Relaxed structures: P21/c La2SiO5(10-1) on I-42d CuBSe2(110)

1 cell of La2SiO5(10-1) on 2 of CuBSe2(110), with [010] along [1-10]; the film is strained by −0.4% and −0.6% in the plane and +0.5% along its normal. The learned potential PET-MAD placed the film on the substrate, for up to three pairs of terminations. DFT then relaxed up to 6 Å on each side of the interface, with the rest of the substrate held and the rest of the film rigid, and the same atoms of each slab alone.

The strained slab of P21/c La2SiO5(10-1) alone (24 La, 60 O and 12 Si atoms), relaxed in r2SCAN+rVV10:
96
Lattice="4.5623 5.8993 0 -7.6281 5.8993 0 0 0 32" pbc="T T F"
O -3.421 4.007 6.924
O -4.132 8.702 7.192
O 0.792 3.452 7.336
O -1.409 8.743 7.474
O 3.111 6.443 7.591
La -3.232 6.476 7.787
La -1.446 2.851 7.863
Si 0.003 9.336 7.969
Si 2.117 2.826 8.056
La 0.976 5.771 8.282
La -2.944 10.638 8.26
O -1.354 5.262 8.559
O -5.708 7.234 8.635
O 0.825 8.191 8.838
O -4.884 4.772 8.88
O 2.462 3.997 9.194
O -3.046 6.984 10.067
O -0.235 0.37 10.391
O -1.341 2.866 10.368
O -2.569 9.654 10.549
O 0.784 5.87 10.621
La -5.367 6.123 10.884
La -1.477 5.255 11.024
Si -0.538 1.728 11.247
Si -2.78 8.187 11.166
La 0.857 8.179 11.376
La 2.702 4.658 11.515
O -3.655 4.602 11.788
O 0.832 2.304 11.857
O -1.472 7.657 11.995
O -4.131 8.147 12.078
O 2.901 7.111 12.339
O -5.843 5.777 13.266
O 1.208 4.753 13.529
O -1.457 5.17 13.589
O -3.762 10.555 13.737
O 0.739 8.248 13.818
La -5.613 8.207 14.113
La -3.783 4.694 14.226
Si -0.147 4.689 14.443
Si -2.39 11.122 14.352
La -1.459 7.618 14.584
La 2.395 6.736 14.698
O -3.704 6.984 14.993
O -0.347 3.229 15.07
O -1.57 10.007 15.217
O 0.388 0.64 15.272
O 0.108 5.884 15.541
O -5.365 8.791 16.468
O -2.573 2.236 16.736
O -3.683 4.667 16.789
O 2.725 5.545 16.935
O -1.55 7.691 17.018
La -0.021 2.036 17.311
La -3.794 7.056 17.424
Si 2.521 4.086 17.566
Si -2.863 3.552 17.656
La -1.47 9.981 17.782
La 0.358 6.471 17.895
O -5.991 6.428 18.192
O -1.49 4.118 18.27
O -3.796 9.508 18.418
O 1.167 4.022 18.481
O 0.59 8.898 18.741
O -0.526 1.665 19.668
O -1.102 6.54 19.931
O -3.768 6.957 19.991
O 1.563 6.464 20.138
O -1.601 10.052 20.215
La -0.309 4.115 20.494
La -6.099 6.481 20.628
Si -2.458 6.475 20.836
Si 2.923 7.039 20.762
La -3.772 9.413 20.986
La 0.12 8.548 21.125
O 1.594 2.883 21.379
O -2.654 5.01 21.454
O -1.942 2.486 21.628
O 3.725 5.897 21.629
O -2.218 7.677 21.939
O -0.078 4.743 22.808
O -4.931 3.987 23.115
O -6.078 6.467 23.159
O 0.44 7.406 23.34
O -3.885 9.4 23.438
La 1.414 2.979 23.727
La -2.301 4.011 23.741
Si 0.261 5.922 23.937
Si -5.253 5.323 24.024
La 3.829 5.915 24.145
La -2.039 8.175 24.225
O -0.732 2.327 24.42
O -3.839 5.923 24.505
O 1.589 5.311 24.653
O -1.115 5.94 24.798
O -1.823 10.66 25.072
